Relaxed surfaces of Ti8N5 (C2/m)

Miller indices refer to the conventional cell with roughly a = 9.9 Å, b = 3.0 Å, c = 10.3 Å, beta = 100.0°. A slab's termination, or an adsorbate's site, needn't be the most stable one. Unless it was free, the lattice is the bulk crystal's, which may come from another functional.

A (102) slab (30 N and 48 Ti atoms), relaxed in r2SCAN:
78
Lattice="3.0169 0 0 0 24.4881 0 0 0 25.0806" pbc="T T F"
N 1.508 13.846 7.331
N 1.508 16.882 7.31
N 1.508 22.983 7.287
N 1.508 4.735 7.437
N 1.508 7.759 7.377
Ti 0 3.39 7.515
Ti 0 9.1 7.529
Ti 0 12.526 7.497
Ti 0 18.203 7.47
Ti 0 21.607 7.458
Ti 0 15.364 7.591
Ti 0 24.383 7.596
Ti 0 6.257 7.699
Ti 1.508 1.661 9.416
N 0 21.411 9.45
N 0 3.106 9.482
Ti 1.508 7.909 9.517
N 0 9.332 9.545
N 0 12.311 9.474
Ti 1.508 13.746 9.51
Ti 1.508 16.996 9.483
N 0 18.425 9.462
Ti 1.508 19.912 9.515
Ti 1.508 22.854 9.453
Ti 1.508 4.544 9.596
Ti 1.508 10.822 9.573
Ti 0 6.263 11.429
N 1.508 1.478 11.473
Ti 0 2.899 11.499
N 1.508 7.684 11.532
Ti 0 12.476 11.524
N 1.508 16.844 11.532
Ti 0 18.259 11.518
Ti 0 21.599 11.503
N 1.508 23.014 11.507
Ti 0 -0.002 11.563
Ti 0 9.109 11.608
N 1.508 13.894 11.593
Ti 0 15.375 11.598
N 0 3.09 13.549
Ti 1.508 4.559 13.482
N 0 6.04 13.488
Ti 1.508 10.825 13.473
N 0 12.251 13.549
Ti 1.508 19.936 13.517
Ti 1.508 1.675 13.563
Ti 1.508 7.458 13.557
Ti 1.508 17.035 13.582
N 0 18.456 13.608
N 0 21.408 13.574
Ti 1.508 22.823 13.578
Ti 1.508 13.671 13.651
Ti 0 9.112 15.508
N 1.508 10.602 15.535
Ti 0 15.39 15.484
Ti 0 0.022 15.566
N 1.508 1.509 15.619
Ti 0 2.938 15.598
Ti 0 6.188 15.571
N 1.508 7.623 15.607
Ti 0 12.025 15.564
N 1.508 16.828 15.599
Ti 0 21.569 15.628
N 1.508 23.012 15.631
Ti 0 18.273 15.664
Ti 1.508 13.677 17.382
Ti 1.508 4.57 17.489
Ti 1.508 20.039 17.485
Ti 1.508 1.732 17.611
Ti 1.508 7.409 17.583
Ti 1.508 10.834 17.552
N 0 15.199 17.643
Ti 1.508 16.544 17.566
Ti 1.508 22.816 17.623
N 0 12.175 17.704
N 0 3.052 17.771
N 0 6.088 17.75
N 0 21.439 17.793

A (001) slab (10 N and 16 Ti atoms), relaxed in r2SCAN:
26
Lattice="3.0169 0 0 -1.5084 4.9895 0 0 0 33.335" pbc="T T F"
Ti 1.508 0.777 7.437
N 1.508 4.469 7.799
Ti 0 3.181 8.46
N 1.508 1.787 9.159
Ti 0 0.477 9.732
Ti 1.508 2.464 11.11
N 0 1.149 11.655
Ti 0 4.817 12.198
Ti 0 1.811 13.592
N 1.508 0.506 14.142
Ti 1.508 4.153 14.804
N 0 2.806 15.407
Ti 1.508 1.513 15.972
Ti 0 3.477 17.363
N 1.508 2.183 17.928
Ti 0 0.836 18.531
N 0 4.484 19.193
Ti 1.508 3.179 19.743
Ti 1.508 0.172 21.137
N 1.508 3.84 21.68
Ti 0 2.525 22.225
Ti 1.508 4.513 23.603
N 0 3.202 24.176
Ti 1.508 1.809 24.875
N 0 0.521 25.536
Ti 0 4.212 25.898

A (201) slab (15 N and 24 Ti atoms), relaxed in r2SCAN:
39
Lattice="3.0169 0 0 -1.5084 12.4336 0 0 0 26.0198" pbc="T T F"
Ti 0 5.99 7.413
Ti 1.508 10.928 7.89
N 1.508 7.189 8.016
Ti 1.508 3.537 8.242
N 0 12.177 8.368
Ti 0 8.449 8.76
N 0 4.748 8.962
Ti 0 0.989 9.129
N 1.508 9.795 9.501
Ti 1.508 5.95 9.789
N 1.508 2.329 9.877
Ti 0 11.033 10.235
Ti 0 3.529 10.619
Ti 1.508 8.914 11.362
Ti 1.508 1.429 11.794
N 0 10.112 12.11
Ti 0 6.506 12.235
N 0 2.658 12.491
Ti 1.508 11.405 12.865
N 1.508 7.698 13.01
Ti 1.508 3.992 13.155
N 1.508 0.305 13.529
Ti 0 8.891 13.785
N 0 5.284 13.91
Ti 0 1.533 14.226
Ti 1.508 6.482 14.658
Ti 0 11.867 15.401
Ti 0 4.364 15.785
N 0 0.633 16.143
Ti 1.508 9.446 16.231
N 1.508 5.601 16.518
Ti 1.508 1.973 16.89
N 0 10.649 17.058
Ti 0 6.948 17.26
N 0 3.22 17.651
Ti 1.508 11.859 17.777
N 1.508 8.207 18.004
Ti 1.508 4.468 18.13
Ti 0 9.406 18.607

A (403) slab (30 N and 48 Ti atoms), relaxed in r2SCAN:
78
Lattice="3.0169 0 0 -1.5084 28.118 0 0 0 27.1773" pbc="T T F"
Ti 0 5.627 7.557
N 1.508 6.862 8.017
Ti 1.508 3.187 8.597
Ti 0 8.125 8.825
Ti 1.508 26.23 8.876
N 1.508 9.621 9.096
Ti 0 21.22 9.066
N 0 4.473 9.168
N 0 27.531 9.183
N 1.508 22.484 9.524
Ti 0 10.794 9.739
Ti 0 0.752 9.786
Ti 1.508 5.756 9.893
Ti 0 23.816 10.134
Ti 1.508 18.836 10.189
N 1.508 2.18 10.358
N 1.508 25.316 10.604
N 0 20.139 10.74
Ti 0 13.69 10.787
Ti 0 3.461 10.956
N 1.508 15.013 10.998
Ti 1.508 8.915 11.115
Ti 0 26.649 11.179
Ti 1.508 21.438 11.418
Ti 0 16.413 11.46
N 0 10.199 11.695
N 1.508 17.85 11.983
Ti 0 6.632 12.199
Ti 1.508 11.551 12.292
Ti 1.508 1.538 12.386
Ti 0 19.143 12.54
Ti 1.508 24.719 12.564
N 0 13.01 12.66
N 0 2.848 12.924
N 1.508 7.906 12.857
Ti 1.508 14.369 13.117
N 0 25.999 13.162
Ti 1.508 4.258 13.407
Ti 0 9.191 13.501
Ti 0 22.433 13.677
Ti 1.508 27.365 13.77
N 0 5.624 14.016
Ti 1.508 17.254 14.06
N 1.508 0.658 14.253
N 1.508 23.718 14.321
N 0 18.613 14.517
Ti 1.508 6.905 14.614
Ti 0 12.481 14.637
Ti 0 1.968 14.792
Ti 1.508 20.073 14.885
Ti 0 24.991 14.978
N 1.508 13.773 15.194
N 0 21.425 15.482
Ti 0 15.21 15.717
Ti 1.508 10.185 15.76
Ti 0 4.975 15.998
Ti 1.508 22.708 16.063
Ti 1.508 0.045 16.221
N 1.508 16.611 16.18
N 0 11.484 16.437
Ti 0 17.934 16.39
N 1.508 6.308 16.574
N 0 1.326 16.819
Ti 0 7.807 17.043
Ti 1.508 12.787 16.988
Ti 1.508 25.868 17.284
Ti 1.508 2.754 17.392
Ti 0 20.829 17.438
N 1.508 9.139 17.654
N 0 4.092 17.994
N 0 27.151 18.009
Ti 0 10.403 18.111
N 1.508 22.003 18.081
Ti 1.508 5.394 18.301
Ti 0 23.499 18.353
Ti 0 0.319 18.58
N 1.508 24.761 19.161
Ti 0 25.997 19.621

A (203) slab (25 N and 40 Ti atoms), relaxed in r2SCAN with the first 22 atoms held:
65
Lattice="3.0169 0 0 -1.5084 20.038 0 0 0 26.8929" pbc="T T F"
Ti 1.508 17.356 11.478
N 0 18.766 11.636
Ti 0 0.209 11.724
N 1.508 1.689 11.866
Ti 0 3.089 12.069
Ti 0 6.457 12.332
N 1.508 7.857 12.57
Ti 0 9.258 12.808
Ti 0 12.626 13.071
N 1.508 14.026 13.275
Ti 0 15.505 13.416
N 1.508 16.987 13.505
Ti 0 18.397 13.663
Ti 1.508 1.641 13.969
N 0 3.051 14.127
Ti 1.508 4.533 14.215
N 0 6.012 14.357
Ti 1.508 7.412 14.561
Ti 1.508 10.78 14.823
N 0 12.181 15.061
Ti 1.508 13.581 15.299
Ti 1.508 16.949 15.562
Ti 1.508 17.926 7.487
N 0 19.313 7.472
Ti 0 0.592 7.934
Ti 0 4.021 8.145
N 1.508 5.364 8.204
N 1.508 8.373 8.452
Ti 0 6.85 8.614
Ti 0 9.69 8.747
N 1.508 14.35 8.997
Ti 0 12.981 9.052
Ti 0 15.813 9.183
N 1.508 17.368 9.385
Ti 0 18.802 9.58
Ti 1.508 2.132 9.868
N 0 3.55 10.088
Ti 1.508 4.954 10.333
Ti 1.508 8.293 10.595
N 0 9.701 10.782
Ti 1.508 11.173 10.973
N 0 12.674 11.015
Ti 1.508 14.094 11.167
N 0 18.36 15.753
Ti 1.508 19.847 15.837
N 1.508 1.294 16.015
Ti 0 2.707 16.137
Ti 0 5.938 16.44
N 1.508 7.357 16.615
Ti 0 8.843 16.657
N 1.508 10.314 16.841
Ti 0 11.719 17.025
Ti 0 15.122 17.276
N 1.508 16.572 17.613
Ti 0 17.994 17.744
Ti 1.508 1.315 18.016
Ti 1.508 4.142 18.185
N 0 2.607 18.315
N 0 5.625 18.598
Ti 1.508 6.954 18.565
Ti 1.508 10.298 18.872
Ti 1.508 13.138 18.982
N 0 11.61 19.159
N 0 14.584 19.398
Ti 1.508 15.898 19.475

A (203) slab (25 N and 40 Ti atoms), relaxed in r2SCAN:
65
Lattice="3.0169 0 0 -1.5084 20.038 0 0 0 26.85" pbc="T T F"
Ti 1.508 17.51 7.415
N 0 18.84 7.406
N 1.508 1.778 7.719
Ti 0 0.234 7.854
Ti 0 3.073 8.007
Ti 0 6.408 8.324
N 1.508 7.794 8.287
Ti 0 9.158 8.727
Ti 0 12.521 8.948
N 1.508 13.903 8.942
Ti 0 15.39 9.086
N 1.508 16.924 9.306
Ti 0 18.354 9.531
Ti 1.508 1.637 9.874
N 0 3.056 10.011
Ti 1.508 4.52 10.233
N 0 6.024 10.283
Ti 1.508 7.462 10.431
Ti 1.508 10.745 10.716
N 0 12.195 10.909
Ti 1.508 13.622 11.097
Ti 1.508 16.861 11.383
N 0 18.283 11.594
Ti 1.508 19.781 11.706
N 1.508 1.212 11.881
Ti 0 2.627 12.027
Ti 0 5.997 12.337
N 1.508 7.412 12.488
Ti 0 8.876 12.7
N 1.508 10.378 12.739
Ti 0 11.799 12.906
Ti 0 15.106 13.244
N 1.508 16.504 13.425
Ti 0 17.901 13.606
Ti 1.508 1.17 13.944
N 0 2.591 14.111
Ti 1.508 4.093 14.15
N 0 5.557 14.362
Ti 1.508 6.973 14.513
Ti 1.508 10.342 14.823
N 0 11.757 14.969
Ti 1.508 13.227 15.144
N 0 14.725 15.256
Ti 1.508 16.146 15.467
Ti 1.508 19.385 15.753
N 1.508 0.775 15.941
Ti 0 2.225 16.134
Ti 0 5.507 16.419
N 1.508 6.945 16.567
Ti 0 8.449 16.617
N 1.508 9.913 16.84
Ti 0 11.332 16.976
Ti 0 14.653 17.319
N 1.508 16.084 17.544
Ti 0 17.617 17.764
Ti 1.508 0.448 17.902
N 1.508 19.105 17.909
Ti 1.508 3.811 18.123
Ti 1.508 6.561 18.526
N 0 5.175 18.563
Ti 1.508 9.897 18.843
Ti 1.508 12.736 18.996
N 0 11.191 19.131
N 0 14.167 19.444
Ti 1.508 15.498 19.435

A (101) slab (20 N and 32 Ti atoms), relaxed in r2SCAN:
52
Lattice="3.0169 0 0 0 15.9111 0 0 0 27.904" pbc="T T F"
Ti 0 4.998 7.458
N 1.508 6.283 7.764
Ti 0 7.642 8.404
N 1.508 9.171 8.473
Ti 1.508 2.693 8.788
Ti 0 10.422 8.966
N 0 4.041 9.199
Ti 0 13.551 9.721
Ti 1.508 5.404 9.757
N 1.508 14.891 9.85
Ti 0 0.413 10.263
Ti 1.508 8.73 10.56
N 1.508 1.9 10.665
N 0 10.081 10.977
Ti 0 3.246 11.094
Ti 1.508 11.498 11.409
N 0 12.99 11.62
Ti 0 6.585 11.909
Ti 1.508 14.382 11.983
N 1.508 7.926 12.406
Ti 1.508 1.543 12.78
Ti 0 9.279 12.889
N 0 2.916 13.13
Ti 1.508 4.379 13.4
Ti 0 12.656 13.637
N 0 5.793 13.842
N 1.508 13.998 14.062
Ti 1.508 7.135 14.267
Ti 0 15.412 14.504
N 1.508 0.964 14.774
Ti 1.508 10.512 15.015
Ti 0 2.337 15.124
N 0 11.865 15.498
Ti 0 5.409 15.921
Ti 1.508 13.206 15.995
N 1.508 6.801 16.284
Ti 0 8.293 16.495
Ti 1.508 0.634 16.81
N 1.508 9.71 16.927
N 0 1.979 17.239
Ti 0 11.061 17.344
Ti 1.508 3.466 17.641
N 0 4.9 18.054
Ti 0 14.387 18.147
Ti 1.508 6.239 18.183
N 1.508 15.749 18.705
Ti 1.508 9.369 18.938
Ti 0 1.187 19.116
N 0 10.62 19.431
Ti 1.508 12.149 19.5
N 0 13.508 20.14
Ti 1.508 14.793 20.446

A (401) slab (25 N and 40 Ti atoms), relaxed in r2SCAN with the first 28 atoms held:
65
Lattice="3.0169 0 0 -1.5084 22.2695 0 0 0 27.3846" pbc="T T F"
N 0 14.721 11.441
Ti 1.508 20.926 11.488
N 0 2.355 11.836
Ti 1.508 8.692 11.833
Ti 0 18.278 11.973
Ti 0 6.182 12.253
Ti 1.508 15.768 12.393
N 0 22.105 12.39
Ti 1.508 3.534 12.738
N 0 9.739 12.785
N 1.508 7.21 13.234
Ti 0 13.505 13.158
Ti 0 0.915 13.31
N 0 4.681 13.683
Ti 1.508 10.886 13.73
N 1.508 14.585 14.078
Ti 0 20.922 14.075
Ti 0 8.238 14.215
Ti 1.508 18.412 14.495
Ti 1.508 5.728 14.635
N 0 12.065 14.632
Ti 0 15.764 14.979
N 1.508 21.969 15.027
Ti 0 3.465 15.399
N 0 19.44 15.476
Ti 1.508 13.145 15.552
N 1.508 16.911 15.924
Ti 1.508 0.847 15.972
Ti 0 6.54 7.418
Ti 1.508 4.009 7.934
N 1.508 7.65 8.182
N 0 5.091 8.762
Ti 1.508 11.337 8.776
Ti 0 8.772 9.132
N 1.508 2.638 9.3
N 0 12.461 9.49
Ti 1.508 6.159 9.749
Ti 1.508 18.777 9.668
Ti 0 16.189 10.041
Ti 0 3.633 10.206
N 1.508 9.905 10.151
Ti 1.508 13.537 10.477
N 0 19.824 10.478
Ti 1.508 1.342 10.873
N 1.508 17.253 10.956
Ti 0 10.978 11.095
N 1.508 4.524 16.327
Ti 0 10.866 16.327
Ti 1.508 20.476 16.449
Ti 1.508 8.325 16.726
Ti 0 17.929 16.856
N 0 1.953 16.962
Ti 0 5.679 17.315
N 1.508 11.916 17.272
Ti 1.508 15.61 17.594
Ti 1.508 3.069 17.687
N 0 9.367 17.744
N 1.508 6.802 18.26
Ti 0 13.061 18.269
N 0 16.72 18.519
Ti 1.508 10.425 18.669
Ti 0 7.875 19.059
N 1.508 14.175 19.246
Ti 1.508 17.739 19.353
Ti 0 15.315 19.956

A (100) slab (30 N and 48 Ti atoms), relaxed in r2SCAN with the first 34 atoms held:
78
Lattice="6.0337 0 0 0 10.2868 0 0 0 29.2578" pbc="T T F"
Ti 0 0.144 12.19
Ti 3.017 0.144 12.19
Ti 1.508 2.824 12.203
Ti 4.525 2.824 12.203
Ti 0 5.515 12.307
Ti 3.017 5.515 12.307
Ti 1.508 8.056 12.443
Ti 4.525 8.056 12.443
N 0 3.738 13.375
N 3.017 3.738 13.375
N 1.508 6.304 13.488
N 4.525 6.304 13.488
N 0 8.87 13.601
N 3.017 8.87 13.601
Ti 1.508 4.552 14.532
Ti 4.525 4.552 14.532
Ti 0 7.094 14.669
Ti 3.017 7.094 14.669
Ti 0 2.178 14.785
Ti 3.017 2.178 14.785
Ti 1.508 9.784 14.773
Ti 4.525 9.784 14.773
N 0 0.451 15.91
N 3.017 0.451 15.91
N 1.508 3.031 15.918
N 4.525 3.031 15.918
Ti 1.508 1.305 17.043
Ti 4.525 1.305 17.043
Ti 0 3.985 17.055
Ti 3.017 3.985 17.055
Ti 1.508 6.675 17.159
Ti 4.525 6.675 17.159
Ti 0 9.217 17.296
Ti 3.017 9.217 17.296
Ti 1.443 4.369 7.531
Ti 4.591 4.368 7.532
Ti 0 1.824 7.58
Ti 0 6.947 7.656
Ti 3.017 6.91 7.659
N 1.492 2.582 8.518
N 4.541 2.582 8.519
N 3.017 5.164 8.6
N 0 5.222 8.661
N 1.513 7.785 8.666
N 4.521 7.785 8.666
Ti 3.017 3.395 9.643
Ti 0 3.494 9.788
Ti 1.529 5.97 9.834
Ti 4.505 5.97 9.835
Ti 0 8.657 9.874
Ti 3.017 8.66 9.875
Ti 1.496 1.057 9.95
Ti 4.538 1.057 9.951
N 1.507 9.59 11.043
N 4.527 9.59 11.042
N 0 1.876 11.083
N 3.017 1.88 11.059
N 1.509 4.896 18.207
N 4.525 4.893 18.228
N 0.003 7.466 18.383
N 3.014 7.466 18.383
N 1.508 10.014 18.456
N 4.525 10.018 18.451
Ti 0.016 5.658 19.374
Ti 3.001 5.658 19.374
Ti 1.509 3.22 19.501
Ti 1.508 8.272 19.518
Ti 4.525 8.294 19.504
Ti 4.525 3.326 19.631
Ti 3.027 0.66 19.653
Ti 6.023 0.661 19.652
N 1.508 1.473 20.849
N 3.028 4.163 20.753
N 6.023 4.163 20.753
N 4.525 1.537 20.866
Ti 0.057 2.461 21.742
Ti 2.959 2.462 21.742
Ti 1.508 4.913 21.716
